Relaxed crystal structures

OsAlP (Aea2), relaxed in r2SCAN+rVV10:
{"group": "Aea2", "cell": {"a": 8.237, "b": 8.136, "c": 10.228}, "sites": [["Os", "4a", 0, 0, 0.214], ["Os", "4a", 0, 0, 0.7955], ["Os", "8b", 0.1777, 0.315, 0.5058], ["Al", "8b", 0.0626, 0.2816, 0.1342], ["Al", "8b", 0.2186, 0.0548, 0.38], ["P", "8b", 0.0548, 0.2751, 0.8757], ["P", "8b", 0.2264, 0.0476, 0.6348]]}

BiAl2Sn3P2S12Br (P1), relaxed in r2SCAN+rVV10:
{"group": "P1", "cell": {"a": 5.712, "b": 5.73, "c": 18.842, "alpha": 90.51, "beta": 114.04, "gamma": 87.12}, "sites": [["Al", "1a", 0.032, 0, 0.0634], ["Al", "1a", 0.3705, -0.0198, 0.3182], ["P", "1a", 0.5368, 0.002, 0.0653], ["P", "1a", 0.375, 0.4803, 0.3218], ["S", "1a", 0.2261, 0.8228, -0.0068], ["S", "1a", 0.666, 0.2222, 0.0058], ["S", "1a", 0.3951, 0.1832, 0.1358], ["S", "1a", 0.8546, 0.7871, 0.1278], ["S", "1a", 0.4985, 0.6925, 0.2577], ["S", "1a", 1.0806, 0.2725, 0.2566], ["S", "1a", 0.66, 0.2401, 0.3886], ["S", "1a", 1.262, 0.7149, 0.3869], ["Sn", "1a", 0.3818, 0.3296, 0.5585], ["Sn", "1a", -0.1228, 0.8247, 0.5564], ["S", "1a", 0.458, 0.869, 0.5846], ["S", "1a", -0.0481, 0.3661, 0.5908], ["S", "1a", 0.612, 0.3595, 0.711], ["S", "1a", 0.1203, 0.8621, 0.7089], ["Bi", "1a", 0.6169, 0.8078, 0.7448], ["Sn", "1a", 0.1415, 0.3353, 0.7412], ["Br", "1a", 0.642, 0.6578, 0.8873]]}

BiAl4Sn3P4S20Br (P1), relaxed in r2SCAN+rVV10:
{"group": "P1", "cell": {"a": 5.703, "b": 5.705, "c": 26.281, "alpha": 89.64, "beta": 93.88, "gamma": 89.46}, "sites": [["Al", "1a", 0.961, 0.001, 0.0418], ["Al", "1a", 0.0122, 0.9839, 0.2111], ["Al", "1a", 0.0651, 0.9788, 0.3802], ["Al", "1a", 0.1153, 0.9742, 0.5483], ["P", "1a", 0.4631, 0.0028, 0.0423], ["P", "1a", 0.0126, 0.4839, 0.212], ["P", "1a", 0.5653, 0.9788, 0.3811], ["P", "1a", 0.1146, 0.4745, 0.5501], ["S", "1a", 0.2264, 0.8206, -0.0047], ["S", "1a", 0.6703, 0.2204, 0.0028], ["S", "1a", 0.2495, 0.1893, 0.0882], ["S", "1a", 0.7001, 0.7875, 0.0833], ["S", "1a", 0.2036, 0.706, 0.1691], ["S", "1a", 0.7945, 0.2648, 0.1691], ["S", "1a", 0.2271, 0.2557, 0.2553], ["S", "1a", 0.824, 0.7091, 0.2551], ["S", "1a", 0.3316, 0.7753, 0.3383], ["S", "1a", 0.7725, 0.1847, 0.3383], ["S", "1a", 0.3519, 0.179, 0.4243], ["S", "1a", 0.8057, 0.7759, 0.4243], ["S", "1a", 0.3108, 0.6941, 0.5077], ["S", "1a", 0.8977, 0.2561, 0.5067], ["S", "1a", 0.324, 0.2443, 0.5943], ["S", "1a", 0.9268, 0.7017, 0.5928], ["Sn", "1a", 0.9166, 0.3181, 0.7064], ["Sn", "1a", 0.3942, 0.8121, 0.7039], ["S", "1a", 0.9414, 0.8556, 0.723], ["S", "1a", 0.3868, 0.3554, 0.7273], ["S", "1a", 0.9087, 0.3503, 0.8066], ["S", "1a", 0.4611, 0.853, 0.8032], ["Bi", "1a", 0.9132, 0.8033, 0.8283], ["Sn", "1a", 0.4446, 0.3322, 0.8267], ["Br", "1a", 0.75, 0.6666, 0.9207]]}

BiAl2Sn3P2Se4S8I (P1), relaxed in r2SCAN+rVV10:
{"group": "P1", "cell": {"a": 5.831, "b": 5.845, "c": 17.821, "alpha": 84.05, "beta": 96.39, "gamma": 89.54}, "sites": [["Al", "1a", 0.968, 0, 0.0606], ["Al", "1a", 0.0493, 0.9088, 0.3021], ["P", "1a", 0.4698, 0.0003, 0.0617], ["P", "1a", 0.0503, 0.4077, 0.3055], ["S", "1a", 0.2242, 0.8458, -0.0079], ["S", "1a", 0.6694, 0.2296, 0.0039], ["S", "1a", 0.2661, 0.1603, 0.1299], ["S", "1a", 0.7148, 0.772, 0.1214], ["S", "1a", 0.2294, 0.6467, 0.2424], ["S", "1a", 0.8265, 0.2089, 0.2429], ["S", "1a", 0.2662, 0.1597, 0.369], ["S", "1a", 0.8779, 0.6154, 0.369], ["Sn", "1a", 0.6309, 0.3349, 0.5352], ["Sn", "1a", 0.1319, 0.8342, 0.5397], ["Se", "1a", 0.6284, 0.8347, 0.533], ["Se", "1a", 0.1412, 0.323, 0.5701], ["Se", "1a", 0.6837, 0.2838, 0.6935], ["Se", "1a", 0.1853, 0.7823, 0.6978], ["Bi", "1a", 0.6885, 0.7822, 0.7013], ["Sn", "1a", 0.1978, 0.2738, 0.7266], ["I", "1a", 0.7314, 0.7234, 0.867]]}

PbAl2P2Te2S8 (P1), relaxed in r2SCAN+rVV10:
{"group": "P1", "cell": {"a": 5.591, "b": 5.65, "c": 13.773, "alpha": 98.06, "beta": 99.17, "gamma": 97.48}, "sites": [["Al", "1a", 0.044, 0, 0.0887], ["Al", "1a", 0.2027, 0.1412, 0.4357], ["P", "1a", 0.5421, 0.0002, 0.0912], ["P", "1a", 0.2082, 0.6418, 0.4348], ["S", "1a", 0.2568, 0.7503, 0.0087], ["S", "1a", 0.7525, 0.1611, 0.0003], ["S", "1a", 0.3819, 0.2476, 0.1729], ["S", "1a", 0.7828, 0.8349, 0.1775], ["S", "1a", 0.3562, 0.8553, 0.3436], ["S", "1a", 0.9527, 0.3592, 0.3544], ["S", "1a", 0.4676, 0.4747, 0.5109], ["S", "1a", 0.0654, 0.8796, 0.5303], ["Pb", "1a", 0.623, -0.0898, 0.7366], ["Te", "1a", 0.1637, 0.1426, 0.8247], ["Te", "1a", 0.8928, 0.3528, 0.6833]]}

PbAl6P6Te2S24 (P1), relaxed in r2SCAN+rVV10:
{"group": "P1", "cell": {"a": 5.651, "b": 5.663, "c": 31.414, "alpha": 93.82, "beta": 93.69, "gamma": 91.46}, "sites": [["Al", "1a", 0.021, 0.98, 0.0379], ["Al", "1a", 0.0723, 0.0425, 0.1823], ["Al", "1a", 0.1247, 0.0967, 0.3261], ["Al", "1a", 0.1781, 0.1511, 0.47], ["Al", "1a", 0.2311, 0.2052, 0.6138], ["Al", "1a", 0.29, 0.2568, 0.7583], ["P", "1a", 0.5176, 0.9812, 0.0384], ["P", "1a", 0.0723, 0.5426, 0.1824], ["P", "1a", 0.6247, 0.0967, 0.3263], ["P", "1a", 0.1781, 0.651, 0.4701], ["P", "1a", 0.7312, 0.2048, 0.6139], ["P", "1a", 0.2957, 0.7558, 0.7577], ["S", "1a", 0.2795, 0.755, 0.0029], ["S", "1a", 0.7354, 0.16, -0.0002], ["S", "1a", 0.3127, 0.205, 0.0737], ["S", "1a", 0.7527, 0.7974, 0.0755], ["S", "1a", 0.2652, 0.7575, 0.1463], ["S", "1a", 0.8559, 0.3, 0.1457], ["S", "1a", 0.2899, 0.3374, 0.2188], ["S", "1a", 0.8787, 0.7749, 0.2183], ["S", "1a", 0.3826, 0.8781, 0.2899], ["S", "1a", 0.84, 0.2865, 0.2897], ["S", "1a", 0.4192, 0.3162, 0.3623], ["S", "1a", 0.8569, 0.9058, 0.3625], ["S", "1a", 0.3685, 0.8659, 0.4336], ["S", "1a", 0.9595, 0.4086, 0.4339], ["S", "1a", 0.3976, 0.446, 0.5061], ["S", "1a", -0.0134, 0.8836, 0.5064], ["S", "1a", 0.4888, 0.9876, 0.5774], ["S", "1a", -0.0536, 0.3964, 0.5776], ["S", "1a", 0.5258, 0.4236, 0.6502], ["S", "1a", -0.0367, 0.0129, 0.65], ["S", "1a", 0.4714, 0.9731, 0.7195], ["S", "1a", 0.0663, 0.5153, 0.7234], ["S", "1a", 0.5274, 0.5489, 0.7908], ["S", "1a", 0.125, 0.99, 0.798], ["Pb", "1a", 0.7049, 0.9984, 0.8903], ["Te", "1a", 0.1872, 0.2056, 0.9265], ["Te", "1a", 0.9423, 0.4501, 0.8651]]}

PbAl9P9Te2S36 (P1), relaxed in r2SCAN+rVV10:
{"group": "P1", "cell": {"a": 5.672, "b": 5.666, "c": 44.643, "alpha": 88.88, "beta": 89.2, "gamma": 90.63}, "sites": [["Al", "1a", 0.004, 0.962, 0.0265], ["Al", "1a", 0.9945, 0.9387, 0.1274], ["Al", "1a", 0.9835, 0.9233, 0.2279], ["Al", "1a", 0.9727, 0.908, 0.3283], ["Al", "1a", 0.9617, 0.893, 0.4287], ["Al", "1a", 0.9507, 0.8778, 0.5291], ["Al", "1a", 0.9395, 0.8622, 0.6295], ["Al", "1a", 0.9283, 0.8465, 0.73], ["Al", "1a", 0.9129, 0.8374, 0.8313], ["P", "1a", 0.5079, 0.9609, 0.027], ["P", "1a", 0.9946, 0.4388, 0.1275], ["P", "1a", 0.4835, 0.9233, 0.228], ["P", "1a", 0.9726, 0.408, 0.3284], ["P", "1a", 0.4617, 0.8929, 0.4288], ["P", "1a", 0.9507, 0.3778, 0.5292], ["P", "1a", 0.4395, 0.8622, 0.6296], ["P", "1a", 0.9281, 0.3466, 0.73], ["P", "1a", 0.4153, 0.8409, 0.8305], ["S", "1a", 0.2813, 0.7719, -0.0001], ["S", "1a", 0.7322, 0.1763, 0.0019], ["S", "1a", 0.2805, 0.1543, 0.0529], ["S", "1a", 0.7261, 0.748, 0.0518], ["S", "1a", 0.2013, 0.6685, 0.102], ["S", "1a", 0.793, 0.217, 0.1021], ["S", "1a", 0.1962, 0.213, 0.1529], ["S", "1a", 0.7873, 0.6565, 0.1529], ["S", "1a", 0.2605, 0.7229, 0.2025], ["S", "1a", 0.7121, 0.1315, 0.2025], ["S", "1a", 0.2591, 0.124, 0.2533], ["S", "1a", 0.7024, 0.7147, 0.2533], ["S", "1a", 0.1796, 0.6378, 0.303], ["S", "1a", 0.7713, 0.1861, 0.303], ["S", "1a", 0.1743, 0.1824, 0.3537], ["S", "1a", 0.7654, 0.6258, 0.3537], ["S", "1a", 0.2387, 0.6925, 0.4034], ["S", "1a", 0.6903, 0.1011, 0.4034], ["S", "1a", 0.2372, 0.0938, 0.4541], ["S", "1a", 0.6805, 0.6845, 0.4542], ["S", "1a", 0.1577, 0.6076, 0.5038], ["S", "1a", 0.7494, 0.1559, 0.5038], ["S", "1a", 0.1523, 0.1522, 0.5546], ["S", "1a", 0.7433, 0.5955, 0.5546], ["S", "1a", 0.2165, 0.662, 0.6042], ["S", "1a", 0.6681, 0.0706, 0.6042], ["S", "1a", 0.215, 0.0628, 0.655], ["S", "1a", 0.6583, 0.6535, 0.6549], ["S", "1a", 0.1352, 0.5763, 0.7046], ["S", "1a", 0.727, 0.1245, 0.7046], ["S", "1a", 0.13, 0.1212, 0.7554], ["S", "1a", 0.7211, 0.5643, 0.7554], ["S", "1a", 0.1898, 0.6326, 0.8065], ["S", "1a", 0.6456, 0.0373, 0.804], ["S", "1a", 0.1897, 0.0596, 0.8539], ["S", "1a", 0.6315, 0.6489, 0.8587], ["Pb", "1a", 0.2768, -0.0959, 0.9252], ["Te", "1a", 0.05, 0.4386, 0.9067], ["Te", "1a", -0.1872, 0.6993, 0.9491]]}

BiAl2SbP2TeS8 (P1), relaxed in r2SCAN+rVV10:
{"group": "P1", "cell": {"a": 5.61, "b": 5.442, "c": 14.333, "alpha": 96.16, "beta": 97.84, "gamma": 93.48}, "sites": [["Al", "1a", 0.044, 0, 0.0887], ["Al", "1a", 0.1707, 0.1002, 0.4185], ["P", "1a", 0.5433, 0.0006, 0.089], ["P", "1a", 0.1735, 0.6003, 0.4189], ["S", "1a", 0.2784, 0.7602, 0.0083], ["S", "1a", 0.7497, 0.1836, 0.0059], ["S", "1a", 0.3611, 0.24, 0.1693], ["S", "1a", 0.7853, 0.8143, 0.1704], ["S", "1a", 0.3383, 0.8107, 0.3322], ["S", "1a", 0.9257, 0.34, 0.3401], ["S", "1a", 0.4231, 0.4111, 0.4947], ["S", "1a", 0.0129, 0.8413, 0.5078], ["Bi", "1a", 0.7109, 0.8869, 0.7506], ["Te", "1a", 0.169, 0.1685, 0.8114], ["Sb", "1a", 0.8831, 0.3454, 0.6621]]}

PbAl6P6Se2S24 (P1), relaxed in r2SCAN+rVV10:
{"group": "P1", "cell": {"a": 5.652, "b": 5.664, "c": 30.432, "alpha": 94, "beta": 93.37, "gamma": 89.74}, "sites": [["Al", "1a", 0.021, 0.98, 0.0383], ["Al", "1a", 0.0634, 0.0365, 0.1884], ["Al", "1a", 0.1107, 0.0922, 0.3367], ["Al", "1a", 0.1582, 0.1478, 0.4849], ["Al", "1a", 0.2055, 0.203, 0.6332], ["Al", "1a", 0.2497, 0.2601, 0.7821], ["P", "1a", 0.5138, 0.9795, 0.0401], ["P", "1a", 0.0634, 0.5365, 0.1884], ["P", "1a", 0.6106, 0.0922, 0.3366], ["P", "1a", 0.1582, 0.6477, 0.4848], ["P", "1a", 0.7055, 0.203, 0.6331], ["P", "1a", 0.2536, 0.7557, 0.7812], ["S", "1a", 0.2878, 0.7558, 0.0021], ["S", "1a", 0.7291, 0.1735, 0.0022], ["S", "1a", 0.3021, 0.1969, 0.0777], ["S", "1a", 0.7572, 0.7941, 0.0769], ["S", "1a", 0.2564, 0.7453, 0.1509], ["S", "1a", 0.8467, 0.2997, 0.1509], ["S", "1a", 0.2802, 0.3258, 0.2258], ["S", "1a", 0.8704, 0.775, 0.2258], ["S", "1a", 0.3758, 0.8735, 0.2992], ["S", "1a", 0.8218, 0.2827, 0.2991], ["S", "1a", 0.3979, 0.311, 0.374], ["S", "1a", 0.847, 0.9015, 0.3741], ["S", "1a", 0.3512, 0.8568, 0.4474], ["S", "1a", 0.9414, 0.4108, 0.4474], ["S", "1a", 0.375, 0.4372, 0.5223], ["S", "1a", 0.965, 0.8862, 0.5223], ["S", "1a", 0.4706, 0.9846, 0.5956], ["S", "1a", 0.9168, 0.3939, 0.5957], ["S", "1a", 0.4928, 0.4216, 0.6706], ["S", "1a", 0.9417, 0.0119, 0.6705], ["S", "1a", 0.4439, 0.9694, 0.7443], ["S", "1a", 0.0348, 0.5207, 0.744], ["S", "1a", 0.4768, 0.5467, 0.8177], ["S", "1a", 0.0648, 0.9968, 0.8196], ["Pb", "1a", 0.7222, 1.0203, 0.9047], ["Se", "1a", 0.1693, 0.2129, 0.9348], ["Se", "1a", 0.9261, 0.4535, 0.8892]]}

PbAl9P9Te2S36 (P1), relaxed in r2SCAN+rVV10:
{"group": "P1", "cell": {"a": 28.395, "b": 5.652, "c": 8.942, "alpha": 89.82, "beta": 90.23, "gamma": 88.67}, "sites": [["Al", "1a", 0, 0, 0.25], ["Al", "1a", 0.2015, 0.0322, 0.256], ["Al", "1a", 0.4019, 0.0096, 0.2584], ["Al", "1a", 0.6019, -0.0117, 0.2627], ["Al", "1a", 0.8019, -0.0245, 0.2616], ["Al", "1a", 0.2039, 0.0278, 0.7564], ["Al", "1a", 0.4019, 0.0095, 0.7585], ["Al", "1a", 0.6017, -0.0122, 0.7615], ["Al", "1a", 0.8006, -0.0184, 0.7622], ["P", "1a", 0.1012, 0.028, 0.2523], ["P", "1a", 0.3018, 0.0209, 0.2569], ["P", "1a", 0.5018, -0.0015, 0.2598], ["P", "1a", 0.7018, -0.0175, 0.2641], ["P", "1a", 0.9019, -0.0245, 0.2525], ["P", "1a", 0.2034, 0.5274, 0.7558], ["P", "1a", 0.4017, 0.5095, 0.7585], ["P", "1a", 0.6015, 0.4878, 0.7613], ["P", "1a", 0.8002, 0.4822, 0.7624], ["S", "1a", 0.0528, 0.2107, 0.3845], ["S", "1a", 0.2567, 0.2308, 0.3823], ["S", "1a", 0.4568, 0.2085, 0.3853], ["S", "1a", 0.6564, 0.1885, 0.3907], ["S", "1a", 0.8573, 0.1765, 0.3855], ["S", "1a", 0.1471, 0.827, 0.3825], ["S", "1a", 0.3464, 0.811, 0.3845], ["S", "1a", 0.5463, 0.7884, 0.3876], ["S", "1a", 0.7473, 0.7748, 0.3903], ["S", "1a", 0.9495, 0.7696, 0.3738], ["S", "1a", 0.0593, 0.8194, 0.1213], ["S", "1a", 0.2568, 0.8211, 0.1305], ["S", "1a", 0.457, 0.7986, 0.1329], ["S", "1a", 0.6573, 0.7792, 0.1379], ["S", "1a", 0.8568, 0.7678, 0.1321], ["S", "1a", 0.1451, 0.2394, 0.1297], ["S", "1a", 0.3464, 0.2209, 0.1308], ["S", "1a", 0.5464, 0.1987, 0.134], ["S", "1a", 0.7455, 0.186, 0.1374], ["S", "1a", 0.9431, 0.1858, 0.1198], ["S", "1a", 0.244, 0.747, 0.6287], ["S", "1a", 0.4426, 0.7288, 0.632], ["S", "1a", 0.6419, 0.7074, 0.6336], ["S", "1a", 0.8433, 0.7005, 0.6425], ["S", "1a", 0.1623, 0.3082, 0.6295], ["S", "1a", 0.3608, 0.2908, 0.6312], ["S", "1a", 0.5602, 0.269, 0.6355], ["S", "1a", 0.7613, 0.2627, 0.6293], ["S", "1a", 0.2442, 0.2994, 0.8838], ["S", "1a", 0.4425, 0.2806, 0.8861], ["S", "1a", 0.6428, 0.2591, 0.8878], ["S", "1a", 0.8388, 0.2535, 0.896], ["S", "1a", 0.1627, 0.7559, 0.8826], ["S", "1a", 0.3608, 0.7378, 0.8846], ["S", "1a", 0.561, 0.7159, 0.8886], ["S", "1a", 0.7578, 0.7109, 0.883], ["Pb", "1a", 0.0483, 0.9714, 0.7145], ["Te", "1a", 0.9591, 0.2214, 0.6663], ["Te", "1a", 1.0188, 0.456, 0.8581]]}
